Relaxed structures: I4/mcm TiSb2(112) on P4/mmm TiAl(101)

1 cell of TiSb2(112) on 4 of TiAl(101), with [11-1] along [1-1-1]; the film is strained by +3.7% and +2.1% in the plane and −2.2% along its normal. The learned potential PET-MAD placed the film on the substrate, for up to three pairs of terminations. DFT then relaxed up to 6 Å on each side of the interface, with the rest of the substrate held and the rest of the film rigid, and the same atoms of each slab alone.

The interface (20 Al, 20 Sb and 30 Ti atoms), relaxed in r2SCAN+rVV10:
70
Lattice="2.8062 4.9365 0 -8.4186 4.9365 0 0 0 35.84" pbc="T T F"
Al -1.405 1.052 6.814
Al -7.017 5.988 6.814
Al -4.211 5.988 6.814
Al -1.405 5.988 6.814
Ti -5.614 3.506 6.935
Ti -2.808 3.506 6.935
Ti -0.002 3.506 6.935
Ti -5.614 8.443 6.935
Ti -0.001 0.156 9.215
Al -4.208 2.625 9.191
Al -1.402 2.625 9.191
Al 1.404 2.625 9.191
Ti -5.614 5.093 9.215
Ti -2.807 5.093 9.215
Ti -0.001 5.093 9.215
Al -4.208 7.562 9.191
Ti -2.806 1.746 11.504
Ti 0 1.746 11.504
Al -7.016 4.214 11.504
Al -4.209 4.214 11.504
Al -1.403 4.214 11.504
Al 1.403 4.214 11.504
Ti -5.612 6.683 11.504
Ti -2.806 6.683 11.504
Al -1.409 0.848 13.773
Ti -5.631 3.308 13.824
Ti -2.837 3.309 13.822
Ti 0.016 3.321 13.805
Al -7.014 5.786 13.809
Al -4.204 5.791 13.844
Al -1.413 5.785 13.829
Ti -5.592 8.228 13.79
Al -1.391 2.418 15.952
Ti -5.639 9.823 16.033
Al 1.396 2.511 16.113
Ti -5.646 4.915 16.114
Ti 0.052 4.986 16.149
Al -1.434 7.373 16.136
Ti -2.79 4.915 16.156
Al -4.211 7.36 16.222
Sb -1.062 3.787 18.297
Sb -7.194 5.741 18.398
Sb -4.424 4.233 18.509
Ti 1.906 3.747 18.623
Ti -2.34 6.299 18.616
Sb -2.249 1.35 19.064
Sb -4.408 7.528 20.195
Ti -0.111 0.27 20.968
Ti -4.347 2.74 20.983
Sb 0.499 3.282 21.11
Sb -2.083 4.788 21.111
Sb -5.657 5.357 21.733
Sb -2.255 1.489 22.655
Ti 0.603 1.63 23.425
Ti -3.57 4.078 23.424
Sb -3.012 7.027 23.423
Sb -5.562 8.547 23.422
Sb -0.706 4.236 24.184
Sb -5.72 5.303 25.147
Sb -0.848 1.017 25.837
Sb -3.393 2.496 25.824
Ti 1.376 2.984 25.816
Ti -2.834 5.436 25.823
Sb -4.175 8.029 26.634
Sb -0.817 4.082 27.655
Ti 2.099 4.285 28.106
Ti -2.091 6.752 28.102
Sb -4.279 4.831 28.33
Sb -6.864 6.336 28.312
Sb 0.459 6.299 29.047

The strained slab of I4/mcm TiSb2(112) alone (20 Sb and 10 Ti atoms), relaxed in r2SCAN+rVV10:
30
Lattice="2.8062 4.9365 0 -8.4186 4.9365 0 0 0 25.6" pbc="T T F"
Sb -0.678 4.318 7.265
Sb -7.147 5.781 7.847
Sb -4.59 4.291 7.856
Ti 1.939 3.892 8.113
Ti -2.328 6.405 8.109
Sb -2.189 1.638 8.598
Sb -4.427 7.585 9.599
Ti -0.144 0.31 10.393
Ti -4.363 2.773 10.4
Sb 0.418 3.255 10.412
Sb -2.135 4.74 10.399
Sb -5.683 5.385 11.096
Sb -2.279 1.513 12.051
Ti 0.58 1.657 12.798
Ti -3.593 4.105 12.797
Sb -3.034 7.054 12.796
Sb -5.584 8.574 12.795
Sb -0.729 4.262 13.557
Sb -5.743 5.329 14.52
Sb -0.87 1.043 15.21
Sb -3.415 2.522 15.197
Ti 1.353 3.01 15.189
Ti -2.857 5.462 15.196
Sb -4.198 8.055 16.007
Sb -0.839 4.108 17.028
Ti 2.076 4.312 17.479
Ti -2.114 6.778 17.476
Sb -4.301 4.857 17.703
Sb -6.887 6.362 17.685
Sb -2.37 1.389 18.42

The interface (20 Al, 20 Sb and 30 Ti atoms), relaxed in r2SCAN+rVV10:
70
Lattice="2.8062 4.9365 0 -8.4186 4.9365 0 0 0 35.84" pbc="T T F"
Al -1.405 1.052 6.966
Al -7.017 5.988 6.966
Al -4.211 5.988 6.966
Al -1.405 5.988 6.966
Ti -5.614 3.506 7.088
Ti -2.808 3.506 7.088
Ti -0.002 3.506 7.088
Ti -5.614 8.443 7.088
Al -4.208 2.625 9.344
Al -1.402 2.625 9.344
Al 1.404 2.625 9.344
Al -4.208 7.562 9.344
Ti -0.001 0.156 9.368
Ti -5.614 5.093 9.368
Ti -2.807 5.093 9.368
Ti -0.001 5.093 9.368
Ti -2.806 1.746 11.656
Ti 0 1.746 11.656
Al -7.016 4.214 11.656
Al -4.209 4.214 11.656
Al -1.403 4.214 11.656
Al 1.403 4.214 11.656
Ti -5.612 6.683 11.656
Ti -2.806 6.683 11.656
Ti -0.006 3.353 13.923
Al -7.017 5.731 13.923
Ti -5.604 8.26 13.934
Al -1.38 0.866 14.005
Ti -2.803 3.294 13.988
Al -4.237 5.776 13.991
Al -1.405 5.791 13.954
Ti -2.814 8.21 14.01
Al -6.97 7.254 15.95
Ti -2.776 4.959 16.225
Al -1.374 2.541 16.27
Ti 0.012 4.982 16.327
Al -4.236 7.343 16.281
Al -1.402 7.372 16.251
Ti -5.637 4.902 16.379
Ti 2.77 4.873 16.414
Sb 1.003 3.222 18.26
Sb -4.003 4.19 18.557
Sb -1.863 1.377 18.78
Sb -7.313 4.736 18.977
Ti -5.161 6.743 19.043
Ti -1.299 4.385 19.102
Sb -2.425 6.94 19.913
Sb 1.062 3.25 21.162
Ti -4.478 8.199 21.547
Sb -2.513 3.794 21.621
Sb -5.056 5.277 21.592
Ti -0.291 5.778 21.575
Sb -0.221 0.932 22.311
Sb -2.425 6.968 23.253
Ti -2.351 2.189 24.008
Sb -0.097 4.17 24.005
Ti -6.524 4.637 24.007
Sb -5.965 7.586 24.006
Sb -3.659 4.8 24.755
Sb -0.267 0.894 25.691
Ti -1.574 3.552 26.387
Ti -5.775 6.012 26.395
Sb -0.983 6.545 26.486
Sb -3.505 8.03 26.476
Sb 1.269 3.604 27.155
Sb -3.558 5.024 28.192
Ti -0.844 4.735 28.631
Ti -5.125 7.274 28.63
Sb -1.475 1.909 28.9
Sb -7.236 5.306 28.915

The strained slab of I4/mcm TiSb2(112) alone (20 Sb and 10 Ti atoms), relaxed in r2SCAN+rVV10:
30
Lattice="2.8062 4.9365 0 -8.4186 4.9365 0 0 0 25.6" pbc="T T F"
Sb 1.129 3.339 7.373
Sb -3.626 4.856 7.778
Sb -1.68 1.446 8.548
Sb -7.478 4.86 8.562
Ti -5.215 6.974 8.647
Ti -1.015 4.504 8.657
Sb -2.313 7.149 9.115
Sb 1.068 3.237 10.337
Sb -2.545 3.768 10.964
Sb -5.089 5.261 10.957
Ti -0.304 5.783 11.02
Ti -4.497 8.232 11.02
Sb -0.222 0.963 11.772
Sb -2.442 6.964 12.648
Ti -2.368 2.185 13.403
Sb -0.114 4.165 13.4
Ti -6.541 4.633 13.403
Sb -5.982 7.582 13.401
Sb -3.676 4.796 14.15
Sb -0.284 0.89 15.086
Ti -1.592 3.548 15.782
Ti -5.792 6.008 15.79
Sb -1 6.541 15.882
Sb -3.522 8.026 15.871
Sb 1.252 3.6 16.551
Sb -3.575 5.02 17.588
Ti -0.861 4.731 18.027
Ti -5.142 7.27 18.025
Sb -1.492 1.905 18.296
Sb -7.253 5.302 18.31

The interface (20 Al, 20 Sb and 30 Ti atoms), relaxed in r2SCAN+rVV10:
70
Lattice="2.8062 4.9365 0 -8.4186 4.9365 0 0 0 38.4" pbc="T T F"
Al -1.405 1.052 7.573
Al -7.017 5.988 7.573
Al -4.211 5.988 7.573
Al -1.405 5.988 7.573
Ti -5.614 3.506 7.695
Ti -2.808 3.506 7.695
Ti -0.002 3.506 7.695
Ti -5.614 8.443 7.695
Ti -0.001 0.156 9.975
Al -4.208 2.625 9.951
Al -1.402 2.625 9.951
Al 1.404 2.625 9.951
Ti -5.614 5.093 9.975
Ti -2.807 5.093 9.975
Ti -0.001 5.093 9.975
Al -4.208 7.562 9.951
Ti -2.806 1.746 12.264
Ti 0 1.746 12.264
Al -7.016 4.214 12.264
Al -4.209 4.214 12.264
Al -1.403 4.214 12.264
Al 1.403 4.214 12.264
Ti -5.612 6.683 12.264
Ti -2.806 6.683 12.264
Ti -5.603 3.292 14.529
Al -7.042 5.772 14.538
Al -4.18 5.767 14.522
Ti -5.623 8.231 14.532
Al -1.421 0.864 14.609
Ti -2.81 3.332 14.627
Ti -0.011 3.319 14.594
Al -1.4 5.794 14.63
Ti -5.567 4.914 16.711
Al -4.209 7.309 16.697
Al -7.052 7.304 16.824
Al -1.403 2.425 16.945
Ti -0.021 4.938 16.925
Ti -5.62 9.785 16.864
Al -1.396 7.349 16.954
Ti -2.821 4.942 17.075
Ti -5.477 6.477 18.967
Sb -3.72 8.755 18.976
Sb 1.354 3.937 19.215
Sb -3.255 5.196 20.163
Sb -1.224 2.212 21.11
Ti -0.523 5.139 21.051
Sb -7.051 5.782 21.281
Ti -4.779 7.691 21.284
Sb -4.61 2.844 21.689
Sb 1.497 3.938 22.841
Sb -2.029 4.462 23.499
Ti -2.622 1.542 23.572
Ti -6.796 4.044 23.569
Sb -4.542 6.003 23.587
Sb 0.263 1.709 24.32
Sb -1.925 7.664 25.218
Sb -5.493 8.305 25.936
Ti -1.817 2.891 25.99
Sb 0.419 4.886 25.999
Ti -6.06 5.345 25.958
Sb -3.139 5.458 26.69
Sb 0.205 1.583 27.846
Sb -5.783 3.683 28.295
Ti -5.25 6.659 28.268
Ti -1.082 4.242 28.392
Sb -3.224 2.248 28.458
Sb 1.705 4.097 29.241
Sb -3.022 5.591 30.088
Ti -4.546 7.79 30.503
Sb -5.869 5.337 30.894

The strained slab of I4/mcm TiSb2(112) alone (20 Sb and 10 Ti atoms), relaxed in r2SCAN+rVV10:
30
Lattice="2.8062 4.9365 0 -8.4186 4.9365 0 0 0 25.6" pbc="T T F"
Sb -4.164 8.969 6.65
Ti -5.528 6.571 7.009
Sb 1.387 3.844 7.399
Sb -3.348 5.334 8.307
Sb -1.211 2.272 9.145
Ti -0.496 5.226 9.135
Sb -7.052 5.763 9.287
Ti -4.844 7.722 9.266
Sb -4.666 2.905 9.69
Sb 1.497 3.954 10.887
Ti -2.631 1.579 11.595
Ti -6.815 4.067 11.598
Sb -2.041 4.504 11.552
Sb -4.562 6.041 11.596
Sb 0.247 1.723 12.355
Sb -1.941 7.694 13.25
Ti -1.833 2.921 14.022
Sb 0.403 4.916 14.031
Ti -6.076 5.375 13.99
Sb -5.509 8.335 13.968
Sb -3.155 5.488 14.722
Sb 0.189 1.613 15.878
Sb -5.799 3.713 16.327
Ti -5.266 6.689 16.3
Ti -1.098 4.272 16.424
Sb -3.24 2.279 16.49
Sb 1.689 4.127 17.273
Sb -3.038 5.621 18.12
Ti -4.562 7.82 18.535
Sb -5.885 5.367 18.927
